Relaxed structures from a DFT study of these cases:
- an O vacancy with added S near the interface of amorphous Al2O3 on amorphous InGaZnO4
- an O vacancy near the interface of amorphous Al2O3 on amorphous InGaZnO4

They can include metastable forms and reference structures, such as a clean host or a free molecule. Learned potentials proposed many of the starting structures, and made any amorphous part.

A periodic cell (Al52Ga20In20O157SZn20, charge +4), relaxed in r2SCAN:
270
Lattice="11 0 0 0 11 0 0 0 25.6374" pbc="T T T"
O 7.538 9.481 0.232
O 0.255 9.921 0.228
Ga 8.285 3.731 0.302
In 2.568 3.954 0.501
O 5.647 7.181 0.631
Zn 6.98 0.27 0.73
Zn 3.562 0.545 0.7
Ga 5.687 5.304 1.048
In 9.38 9.1 1.03
O 8.947 5.314 1.075
In 3.546 7.495 1.116
O 5.853 3.255 1.162
In 10.916 6.149 1.173
O 1.372 7.726 1.177
O 3.835 5.361 1.398
O 9.091 2.652 1.603
Zn 10.99 2.918 1.639
O 0.419 0.984 1.74
O 3.111 2.205 1.685
O 3.268 9.9 1.714
Zn 1.401 9.662 1.835
O 0.904 4.506 2.206
O 5.768 0.316 2.401
O 8.689 10.675 2.379
Ga 5.694 2.157 2.548
O 9.578 7.562 2.531
O 6.372 5.62 2.844
Zn 8.398 5.842 2.897
Ga 10.265 0.368 3
O 4.252 7.748 3.115
Ga 2.808 2.074 3.462
Zn 8.794 2.956 3.464
O 0.276 9.77 3.462
In 4.19 9.938 3.565
O 7.082 2.197 3.796
O 0.972 6.757 3.791
O 4.548 2.769 3.9
Zn 4.891 4.785 3.856
Ga 1.281 4.919 3.99
Ga 10.636 8.019 3.973
In 7.283 10.969 4.069
O 9.341 4.607 4.24
Zn 2.805 7.179 4.269
In 5.993 7.391 4.274
O 10.038 1.521 4.42
O 1.598 3.06 4.368
O 2.882 0.51 4.458
O 3.151 5.253 4.587
O 5.918 9.469 4.585
O 7.886 6.975 4.979
Zn 1.429 10.194 4.978
O 2.856 8.917 5.115
O 8.685 10.046 5.349
Ga 5.805 2.561 5.409
O 6.133 4.394 5.479
Zn 0.109 2.958 5.607
O 10.619 8.199 5.793
O 6.677 1.037 5.933
In 8.237 5.075 5.905
O 0.821 4.905 5.968
O 4.995 6.927 6.111
In 9.675 0.545 6.32
In 2.797 4.133 6.39
Zn 2.884 0.99 6.519
In 8.603 8.278 6.539
O 4.245 2.465 6.578
Zn 0.235 6.562 6.691
O 0.676 10.789 6.667
In 3.808 8.386 6.893
O 9.808 2.584 7.022
O 1.623 2.475 7.128
Zn 5.621 5.445 7.248
O 4.086 10.543 7.285
O 9.348 6.348 7.359
O 1.706 7.724 7.569
In 6.306 10.886 7.57
O 7.411 4.41 7.739
O 7.01 8.913 7.753
Ga 0.743 9.315 7.762
O 8.429 0.421 8.043
O 3.988 4.589 8.1
In 8.076 2.536 8.388
Ga 4.44 2.729 8.494
O 6.085 1.859 8.621
In 0.292 2.969 8.65
O 10.088 9.048 8.609
Zn 8.495 5.505 8.957
O 4.08 8.424 9.017
O 5.931 6.218 9.128
O 1.874 9.859 9.246
Ga 3.783 10.371 9.159
O 3.359 1.321 9.413
Zn 2.229 7.688 9.519
In 6.195 8.243 9.529
O 9.446 3.736 9.561
O 5.608 10.402 9.784
In 9.274 10.749 9.819
O 10.772 1.251 9.866
O 1.639 3.685 10.12
Ga 4.667 5.293 10.079
Ga 10.016 7.846 10.082
Zn 1.49 0.453 10.173
O 8.341 7.059 10.153
O 4.634 3.452 10.325
O 0.533 6.888 10.3
Zn 6.099 1.248 10.505
O 8.036 1.322 10.589
O 3.181 6.371 10.695
Ga 3.047 2.672 10.986
In 9.565 2.47 11.337
O 9.835 9.313 11.268
In 1.398 5.329 11.419
O 2.094 1.276 11.774
O 5.456 5.965 11.81
Zn 7.357 6.572 11.787
Ga 4.225 7.541 11.875
O 5.881 8.521 11.937
O 3.303 9.277 11.85
O 10.59 4.156 12.071
O 5.146 1.215 12.174
Zn 4.941 10.319 12.299
O 8.197 4.793 12.381
O 3.024 3.917 12.49
O 10.11 1.092 12.811
Ga 9.813 8.796 13.036
Ga 0.921 1.039 13.137
S 9.707 5.004 13.104
O 8.224 7.761 13.178
Zn 4.377 5.202 13.309
O 0.567 8.013 13.317
Ga 2.241 8.986 13.346
O 3.423 7.168 13.486
Ga 5.854 2.002 13.629
O 5.682 3.839 13.739
O 1.212 5.285 13.695
Ga 6.653 8.505 13.779
O 7.739 2.365 13.872
Al 2.077 3.753 13.926
Al 7.406 4.121 13.869
O 6.202 10.26 14.043
O 1.409 10.548 13.997
O 1.041 2.458 14.255
O 9.533 9.856 14.5
Al 0.678 6.727 14.565
In 9.14 0.961 14.713
O 7.415 5.506 14.964
O 3.113 9.151 15.053
O 5.773 7.61 15.232
O 5.229 1.482 15.319
O 4.127 5.688 15.427
O 10.178 7.082 15.425
Al 3.659 7.47 15.367
O 2.977 3.495 15.546
Al 6.088 10.948 15.677
O 1.939 6.772 15.762
Al 1.957 10.334 15.75
Al 5.818 5.731 15.886
Al 9.891 8.856 15.93
Al 8.603 6.436 16.012
Al 1.133 2.426 16.108
O 7.754 0.279 16.187
O 10.342 1.969 16.157
Al 2.385 5.108 16.232
O 2.136 0.997 16.279
O 8.253 8.207 16.327
Al 4.527 2.788 16.361
O 0.648 4.203 16.419
O 0.439 9.573 16.424
O 5.748 4.071 16.701
O 5.496 9.727 16.779
Al 9.82 3.5 16.917
Al 6.578 8.255 16.937
O 8.898 5.019 17.022
O 8.067 2.73 17.273
O 6.728 6.384 17.33
O 3.956 7.631 17.313
Al 7.272 4.242 17.619
O 2.699 10.123 17.61
Al 7.888 1.071 17.789
O 4.203 1.982 17.874
O 2.601 5.167 17.949
Al 4.18 9.282 17.875
O 1.42 2.484 18.101
Al 2.576 1.015 18.157
Al 0.939 9.515 18.16
Al 2.785 6.853 18.429
O 6.433 0.504 18.606
Al 1.139 4.271 18.622
O 1.391 7.877 18.59
O 9.348 0.733 18.738
O 10.222 3.399 18.662
O 6.79 8.499 18.699
O 10.214 9.023 18.682
O 0.879 0.157 18.906
Al 10.874 1.734 18.941
O 0.06 5.666 18.862
Al 7.216 6.775 19.156
O 7.494 4.698 19.308
Al 10.705 7.362 19.323
Al 5.086 1.494 19.449
Al 9.429 4.992 19.375
O 8.943 6.769 19.355
O 4.552 9.296 19.635
Al 9.473 10.235 19.716
O 3.361 0.82 19.835
Al 6.367 9.938 19.822
O 3.473 6.715 20.025
O 1.859 4.217 20.348
O 5.95 6.351 20.319
O 5.973 2.777 20.425
O 7.971 10.193 20.536
O 0.464 1.853 20.61
Al 0.98 0.116 20.826
Al 6.127 4.59 20.802
Al 4.857 7.718 20.811
O 5.559 0.328 20.869
O 2.07 9.704 20.853
O 0.129 7.392 21.038
Al 3.769 10.423 20.978
O 9.791 4.662 21.051
Al 2.943 5.434 21.105
O 10.422 10.349 21.15
O 6.223 8.745 21.448
Al 1.332 3.006 21.542
O 4.375 4.529 21.64
Al 6.581 1.632 21.817
Al 1.675 8.131 21.816
Al 0.087 5.747 21.928
O 3.626 8.279 22.037
O 1.868 6.264 22.223
Al 7.587 9.603 22.169
O 8.24 2.326 22.256
O 7.17 4.849 22.296
O 2.709 2.407 22.513
Al 8.828 4.16 22.451
O 1.027 0.367 22.619
O 0.525 4.007 22.7
O 3.887 10.924 22.777
Al 4.141 3.345 22.939
Al 10.593 10.198 22.942
O 6.986 0.095 23.024
O 9.047 9.055 23.03
O 5.605 2.376 23.134
O 9.793 5.909 23.174
O 0.749 8.793 23.3
Al 2.492 0.822 23.353
O 5.008 6.441 23.546
Al 6.559 5.763 23.7
Al 4.134 7.913 23.668
Al 9.264 7.44 23.805
Al 5.357 10.833 23.782
Al 8.682 1.688 23.872
O 9.989 0.525 24.209
O 9.317 3.511 24.204
O 7.559 7.157 24.21
O 5.355 9.123 24.257
Al 0.091 3.961 24.367
O 4.055 3.477 24.701
O 2.829 8.058 24.817
O 2.161 0.542 25.015
Al 5.716 2.648 25.022
Al 1.037 8.379 25.04
O 6.681 4.603 25.073
O 7.499 1.955 25.194
O 0.995 5.175 25.249
Al 6.539 8.221 25.21
O 5.207 0.815 25.27
O 10.251 7.661 25.268
O 0.604 2.598 25.362
Al 0.444 0.761 25.503

A periodic cell (Al52Ga20In20O157SZn20, charge +4), relaxed in r2SCAN:
270
Lattice="11 0 0 0 11 0 0 0 25.6374" pbc="T T T"
O 0.245 9.922 0.225
Ga 8.27 3.73 0.313
O 7.542 9.475 0.254
In 2.556 3.966 0.509
O 5.613 7.167 0.567
Zn 3.55 0.554 0.711
Zn 6.974 0.26 0.759
Ga 5.68 5.309 1.049
O 8.924 5.33 1.045
In 10.908 6.149 1.148
In 3.534 7.503 1.121
In 9.388 9.099 1.051
O 5.893 3.269 1.178
O 1.369 7.73 1.156
O 3.83 5.37 1.388
O 9.105 2.672 1.611
O 0.411 0.986 1.744
O 3.134 2.22 1.684
Zn 0.007 2.927 1.669
O 3.279 9.894 1.705
Zn 1.409 9.666 1.827
O 0.914 4.543 2.182
O 5.78 0.329 2.419
O 8.703 10.667 2.401
O 9.615 7.547 2.528
Ga 5.715 2.17 2.567
O 6.385 5.645 2.829
Zn 8.412 5.834 2.888
Ga 10.283 0.359 3.025
O 4.283 7.755 3.108
Ga 2.838 2.095 3.466
Zn 8.826 2.956 3.484
O 0.308 9.77 3.46
In 4.21 9.947 3.558
O 7.108 2.207 3.804
O 1.049 6.778 3.798
O 4.577 2.784 3.916
Zn 4.944 4.797 3.895
Ga 1.324 4.94 3.981
Ga 10.686 8.008 3.962
In 7.305 10.988 4.1
O 9.379 4.629 4.217
O 1.56 3.076 4.266
Zn 2.88 7.181 4.327
In 6.034 7.411 4.27
O 2.905 0.523 4.447
O 10.041 1.517 4.433
O 3.192 5.242 4.607
O 5.942 9.483 4.581
O 7.919 6.994 4.99
Zn 1.447 10.186 5.002
O 2.913 8.947 5.123
Ga 5.861 2.587 5.431
O 8.698 10.082 5.393
O 6.206 4.417 5.475
Zn 0.163 2.938 5.579
O 10.655 8.221 5.769
In 8.323 5.099 5.912
O 6.73 1.063 5.959
O 0.873 4.935 5.985
O 5.017 6.95 6.097
In 9.682 0.573 6.373
In 2.835 4.172 6.447
Zn 2.968 1.016 6.48
In 8.646 8.309 6.545
O 4.3 2.511 6.59
Zn 0.323 6.626 6.692
O 0.684 10.816 6.662
In 3.904 8.463 6.9
O 1.653 2.451 7.007
O 9.812 2.634 6.988
Zn 5.71 5.502 7.242
O 4.19 10.614 7.291
O 9.419 6.413 7.358
O 1.772 7.821 7.576
In 6.412 10.94 7.631
O 7.479 4.471 7.74
O 7.065 8.948 7.791
Ga 0.786 9.395 7.813
O 8.481 0.502 8.136
O 4.11 4.629 8.106
In 8.146 2.628 8.468
Ga 4.508 2.77 8.5
O 6.148 1.922 8.646
In 0.309 2.919 8.566
O 10.117 9.198 8.639
Zn 8.573 5.587 8.945
O 4.218 8.521 9.008
O 6.027 6.259 9.136
O 1.982 9.939 9.248
Ga 3.905 10.452 9.167
O 3.444 1.363 9.427
O 9.586 3.896 9.524
Zn 2.354 7.906 9.542
In 6.318 8.27 9.605
O 1.916 3.708 9.669
O 10.892 1.291 9.803
O 5.705 10.483 9.888
In 9.339 10.964 9.972
Ga 4.751 5.333 10.055
Ga 9.993 7.999 10.066
Zn 1.583 0.536 10.165
O 0.572 7.123 10.212
O 8.379 7.109 10.197
O 4.702 3.491 10.381
Zn 6.171 1.407 10.568
O 8.119 1.613 10.604
O 3.243 6.435 10.573
In 1.366 5.344 10.769
Ga 3.067 2.764 10.921
O 9.809 9.406 11.33
In 9.433 2.962 11.527
O 2.088 1.44 11.779
O 5.47 5.943 11.84
Zn 7.555 6.29 11.83
O 3.351 9.268 11.804
O 0.183 3.997 11.866
Ga 4.263 7.501 11.877
O 5.926 8.491 11.926
Zn 5.061 10.297 12.145
O 5.184 1.196 12.205
O 8.195 4.511 12.306
O 2.778 4.202 12.351
O 10.085 1.261 12.81
Ga 0.887 1.062 13.112
Ga 9.814 8.798 13.073
Al 1.296 3.823 13.167
Zn 4.298 5.061 13.217
O 8.306 7.652 13.204
Ga 2.295 9.012 13.298
O 0.583 8.053 13.354
O 3.361 7.192 13.454
Ga 5.801 1.929 13.726
O 5.603 3.76 13.743
Al 7.343 4.064 13.743
Ga 6.711 8.43 13.738
O 7.662 2.312 14.014
O 0.581 5.283 14.038
O 6.276 10.19 14.029
O 1.435 10.577 13.956
O 1.193 2.499 14.242
O 9.509 9.827 14.552
In 9.103 0.911 14.695
Al 0.732 6.964 14.729
S 10.33 4.537 14.796
O 7.422 5.427 14.897
O 3.078 9.127 15.061
O 5.758 7.558 15.181
O 4.232 5.638 15.294
Al 3.764 7.475 15.288
O 5.185 1.358 15.4
O 2.084 6.645 15.715
O 10.292 7.196 15.655
Al 1.924 10.322 15.734
Al 6.101 10.833 15.665
Al 5.885 5.63 15.827
O 2.899 3.393 15.921
Al 8.736 6.288 15.889
Al 1.202 2.439 16.07
Al 9.8 8.897 16.073
O 7.756 0.139 16.233
O 10.309 1.849 16.183
O 0.125 4.155 16.152
Al 2.81 5.099 16.2
O 2.084 0.948 16.343
O 8.198 8.047 16.284
O 0.428 9.577 16.428
Al 4.459 2.646 16.459
O 5.648 3.991 16.71
O 5.489 9.623 16.761
Al 6.548 8.13 16.93
Al 9.519 3.217 17.029
O 8.742 4.866 17.026
O 7.842 2.582 17.337
O 3.952 7.578 17.306
O 6.582 6.283 17.363
Al 7.129 4.168 17.672
O 2.693 10.064 17.652
Al 7.791 0.912 17.836
O 2.569 5.174 17.924
Al 4.188 9.233 17.879
O 4.148 1.866 17.989
O 1.299 2.584 18.049
Al 2.521 0.945 18.197
Al 0.938 9.475 18.159
Al 2.785 6.848 18.448
O 1.335 7.795 18.534
O 10.179 8.963 18.63
O 6.343 0.369 18.653
O 9.297 0.638 18.734
O 9.973 3.251 18.718
O 6.793 8.424 18.695
Al 1.278 4.262 18.77
O 0.855 0.161 18.864
Al 10.799 1.696 18.946
O 0.047 5.509 18.853
Al 7.181 6.691 19.134
O 7.424 4.624 19.349
O 8.928 6.658 19.271
Al 10.674 7.257 19.26
Al 9.382 4.876 19.373
Al 5.016 1.381 19.541
O 4.54 9.22 19.643
Al 9.449 10.155 19.717
Al 6.343 9.848 19.846
O 3.257 0.729 19.941
O 3.443 6.682 20.061
O 5.926 6.295 20.326
O 1.932 4.176 20.425
O 5.924 2.701 20.458
O 7.955 10.132 20.547
O 0.478 1.851 20.581
Al 1.007 0.104 20.789
Al 6.107 4.532 20.818
O 1.986 9.61 20.783
O 5.525 0.243 20.925
Al 4.868 7.658 20.851
O 0.091 7.323 20.983
Al 3.715 10.264 21.047
O 9.761 4.632 21.064
O 10.427 10.347 21.119
Al 2.963 5.43 21.196
O 6.23 8.684 21.463
Al 1.327 2.957 21.588
O 4.378 4.486 21.685
Al 6.569 1.577 21.834
Al 1.603 8.102 21.791
Al 0.049 5.721 21.935
O 3.62 8.367 22.008
O 1.84 6.278 22.244
Al 7.571 9.572 22.189
O 8.219 2.303 22.261
O 7.144 4.821 22.306
Al 8.794 4.133 22.464
O 1.041 0.344 22.58
O 2.697 2.385 22.562
O 0.515 3.998 22.701
O 3.859 10.886 22.82
Al 10.585 10.198 22.918
O 6.995 0.074 23.04
Al 4.142 3.293 22.969
O 9.049 9.046 23.023
O 5.587 2.301 23.161
O 9.773 5.904 23.179
O 0.724 8.78 23.279
Al 2.477 0.794 23.373
O 4.997 6.508 23.389
Al 6.519 5.779 23.678
Al 4.13 7.975 23.651
Al 9.249 7.435 23.811
Al 5.352 10.865 23.798
Al 8.672 1.675 23.878
O 9.998 0.526 24.187
O 9.304 3.501 24.2
O 7.536 7.164 24.193
O 5.365 9.147 24.259
Al 0.075 3.954 24.373
O 4.064 3.477 24.72
O 2.825 8.076 24.799
O 2.138 0.533 25.029
Al 5.72 2.649 25.049
O 6.643 4.609 25.049
Al 1.029 8.383 25.029
O 7.5 1.951 25.206
O 0.99 5.178 25.223
Al 6.54 8.234 25.21
O 5.208 0.817 25.303
O 10.242 7.665 25.264
O 0.593 2.598 25.369
Al 0.427 0.764 25.519

A periodic cell (Al52Ga20In20O157SZn20, charge +4), relaxed in r2SCAN:
270
Lattice="11 0 0 0 11 0 0 0 25.6374" pbc="T T T"
O 7.531 9.477 0.243
O 0.248 9.918 0.224
Ga 8.272 3.727 0.303
In 2.557 3.957 0.499
O 5.632 7.174 0.617
Zn 6.96 0.265 0.727
Zn 3.55 0.552 0.699
Ga 5.677 5.303 1.048
In 9.376 9.099 1.04
O 8.931 5.316 1.062
In 3.536 7.494 1.12
O 5.852 3.257 1.162
In 10.905 6.145 1.163
O 1.363 7.723 1.173
O 3.826 5.362 1.391
O 9.086 2.656 1.606
Zn 10.987 2.919 1.643
O 0.408 0.983 1.738
O 3.106 2.212 1.683
O 3.267 9.901 1.709
Zn 1.399 9.662 1.83
O 0.898 4.517 2.201
O 5.771 0.321 2.403
O 8.696 10.664 2.399
O 9.587 7.553 2.533
Ga 5.704 2.162 2.553
O 6.372 5.625 2.839
Zn 8.399 5.834 2.89
Ga 10.272 0.364 3.014
O 4.258 7.751 3.113
Ga 2.816 2.085 3.463
Zn 8.807 2.953 3.474
O 0.288 9.769 3.464
In 4.194 9.943 3.559
O 7.09 2.199 3.8
O 1 6.766 3.802
O 4.559 2.773 3.904
Zn 4.909 4.787 3.875
Ga 1.293 4.928 3.988
Ga 10.651 8.014 3.97
In 7.289 10.975 4.081
O 9.352 4.616 4.23
O 1.589 3.069 4.343
Zn 2.832 7.181 4.299
In 6.008 7.399 4.266
O 10.04 1.519 4.432
O 2.886 0.517 4.453
O 3.165 5.251 4.597
O 5.923 9.474 4.58
O 7.893 6.984 4.99
Zn 1.434 10.189 4.989
O 2.88 8.933 5.121
Ga 5.825 2.569 5.419
O 8.677 10.063 5.383
O 6.16 4.401 5.481
Zn 0.134 2.95 5.61
O 10.629 8.215 5.787
O 6.699 1.047 5.947
In 8.272 5.086 5.908
O 0.837 4.922 5.979
O 5 6.937 6.099
In 9.672 0.558 6.349
In 2.807 4.153 6.414
Zn 2.911 1.007 6.496
In 8.614 8.291 6.549
O 4.258 2.489 6.578
Zn 0.274 6.597 6.691
O 0.68 10.809 6.667
In 3.859 8.426 6.895
O 9.805 2.606 7.019
O 1.63 2.472 7.098
Zn 5.656 5.47 7.238
O 4.132 10.582 7.282
O 9.378 6.38 7.361
O 1.737 7.777 7.574
In 6.36 10.907 7.602
O 7.445 4.433 7.739
O 7.035 8.925 7.792
Ga 0.762 9.359 7.786
O 8.456 0.456 8.1
O 4.039 4.606 8.111
In 8.099 2.574 8.43
Ga 4.462 2.755 8.492
O 6.1 1.895 8.621
In 0.279 2.931 8.634
O 10.113 9.128 8.642
Zn 8.52 5.551 8.95
O 4.152 8.474 9.015
O 6.002 6.243 9.113
O 1.932 9.908 9.248
Ga 3.84 10.416 9.151
O 3.399 1.35 9.425
Zn 2.3 7.815 9.527
O 9.5 3.817 9.569
In 6.262 8.258 9.598
O 5.644 10.451 9.826
O 10.822 1.294 9.886
O 1.755 3.675 9.947
In 9.313 10.876 9.918
Ga 4.763 5.313 10.078
Ga 10.027 7.923 10.085
Zn 1.525 0.503 10.166
O 8.386 7.073 10.196
O 0.588 7.017 10.284
O 4.666 3.477 10.368
Zn 6.099 1.316 10.522
O 8.034 1.47 10.585
O 3.259 6.408 10.633
Ga 3.069 2.692 10.97
In 1.469 5.34 11.108
O 9.841 9.364 11.309
In 9.336 2.802 11.482
O 2.106 1.338 11.793
O 5.526 5.978 11.811
Zn 7.555 6.325 11.841
Ga 4.244 7.538 11.889
O 5.863 8.554 11.925
O 3.284 9.252 11.855
O 10.877 4.232 12.063
O 5.11 1.231 12.18
O 8.237 4.519 12.325
Zn 4.947 10.328 12.255
O 2.882 4.075 12.459
O 10.037 1.251 12.781
Ga 0.843 1.088 13.081
Ga 9.782 8.79 13.058
O 8.232 7.716 13.172
Zn 4.377 5.214 13.265
Ga 2.188 9.024 13.313
S 10.296 4.897 13.416
O 0.546 8.011 13.365
O 3.41 7.08 13.468
Ga 5.811 1.988 13.655
Ga 6.652 8.477 13.737
O 5.621 3.832 13.751
Al 7.372 4.108 13.791
O 7.666 2.341 13.938
Al 2.073 3.726 13.943
O 0.924 5.198 13.989
O 6.215 10.238 14.03
O 1.363 10.591 13.952
O 1.036 2.446 14.274
O 9.51 9.871 14.505
In 9.109 0.972 14.701
Al 0.637 6.846 14.704
O 7.414 5.488 14.907
O 3.052 9.126 15.011
O 5.727 7.588 15.188
O 5.197 1.441 15.332
Al 3.677 7.46 15.344
O 2.981 3.488 15.532
O 4.113 5.674 15.466
O 10.143 7.128 15.549
Al 1.925 10.346 15.715
Al 6.092 10.92 15.663
Al 5.818 5.679 15.838
O 1.966 6.755 15.782
Al 8.535 6.443 16.033
Al 9.812 8.91 15.991
Al 1.107 2.404 16.132
O 7.751 0.251 16.196
O 10.323 1.957 16.156
O 2.134 0.993 16.275
Al 2.425 5.093 16.261
O 8.166 8.235 16.286
Al 4.52 2.755 16.367
O 0.415 9.587 16.401
O 0.665 4.172 16.516
O 5.745 4.037 16.685
O 5.457 9.718 16.756
Al 9.79 3.467 16.936
Al 6.505 8.232 16.915
O 8.871 4.985 16.986
O 8.051 2.694 17.294
O 6.738 6.362 17.273
O 3.962 7.634 17.314
Al 7.259 4.208 17.609
O 2.678 10.111 17.595
Al 7.868 1.037 17.799
O 4.185 1.971 17.885
Al 4.162 9.286 17.881
O 2.614 5.158 17.974
O 1.402 2.443 18.125
Al 0.928 9.504 18.136
Al 2.562 0.993 18.166
Al 2.785 6.852 18.429
O 6.408 0.472 18.605
Al 1.116 4.255 18.586
O 1.374 7.863 18.564
O 10.183 9.004 18.626
O 9.332 0.708 18.741
O 10.193 3.375 18.677
O 6.744 8.466 18.678
O 0.037 5.648 18.847
O 0.857 0.127 18.912
Al 10.855 1.712 18.958
Al 7.194 6.752 19.137
O 7.474 4.693 19.29
O 8.923 6.758 19.323
Al 10.69 7.343 19.295
Al 9.412 4.978 19.372
Al 5.07 1.47 19.457
O 4.533 9.285 19.637
Al 9.464 10.204 19.705
O 3.348 0.791 19.84
Al 6.348 9.911 19.819
O 3.45 6.716 20.034
O 1.829 4.205 20.336
O 5.927 6.331 20.301
O 5.962 2.762 20.42
O 7.96 10.153 20.52
O 0.443 1.826 20.623
Al 0.965 0.091 20.827
Al 6.103 4.575 20.799
Al 4.843 7.699 20.818
O 2.051 9.681 20.846
O 5.552 0.31 20.873
O 9.766 4.66 21.048
O 0.113 7.38 21.012
Al 3.751 10.391 20.99
Al 2.917 5.417 21.092
O 10.409 10.316 21.142
O 6.212 8.724 21.443
Al 1.311 2.997 21.534
O 4.351 4.511 21.629
Al 6.569 1.62 21.817
Al 1.656 8.116 21.808
Al 0.067 5.741 21.918
O 3.615 8.289 22.036
O 1.849 6.256 22.213
Al 7.572 9.589 22.163
O 8.226 2.319 22.254
O 7.151 4.841 22.288
O 2.687 2.397 22.51
Al 8.809 4.154 22.451
O 1.015 0.336 22.618
O 0.504 3.999 22.691
O 3.872 10.918 22.78
Al 4.121 3.331 22.934
Al 10.577 10.18 22.941
O 6.976 0.085 23.017
O 9.03 9.046 23.03
O 5.589 2.365 23.129
O 9.78 5.906 23.169
O 0.728 8.769 23.295
Al 2.474 0.813 23.351
O 4.995 6.443 23.512
Al 6.542 5.76 23.693
Al 4.126 7.916 23.666
Al 9.252 7.433 23.808
Al 5.346 10.833 23.78
Al 8.673 1.684 23.872
O 9.977 0.519 24.204
O 9.302 3.508 24.2
O 7.545 7.151 24.208
O 5.35 9.122 24.255
Al 0.077 3.957 24.362
O 4.042 3.473 24.696
O 2.821 8.057 24.814
O 2.148 0.544 25.015
Al 5.706 2.65 25.02
Al 1.027 8.372 25.038
O 6.663 4.596 25.063
O 7.489 1.951 25.192
O 0.984 5.172 25.237
Al 6.534 8.22 25.211
O 5.197 0.814 25.269
O 10.237 7.659 25.271
O 0.588 2.596 25.36
Al 0.431 0.759 25.503
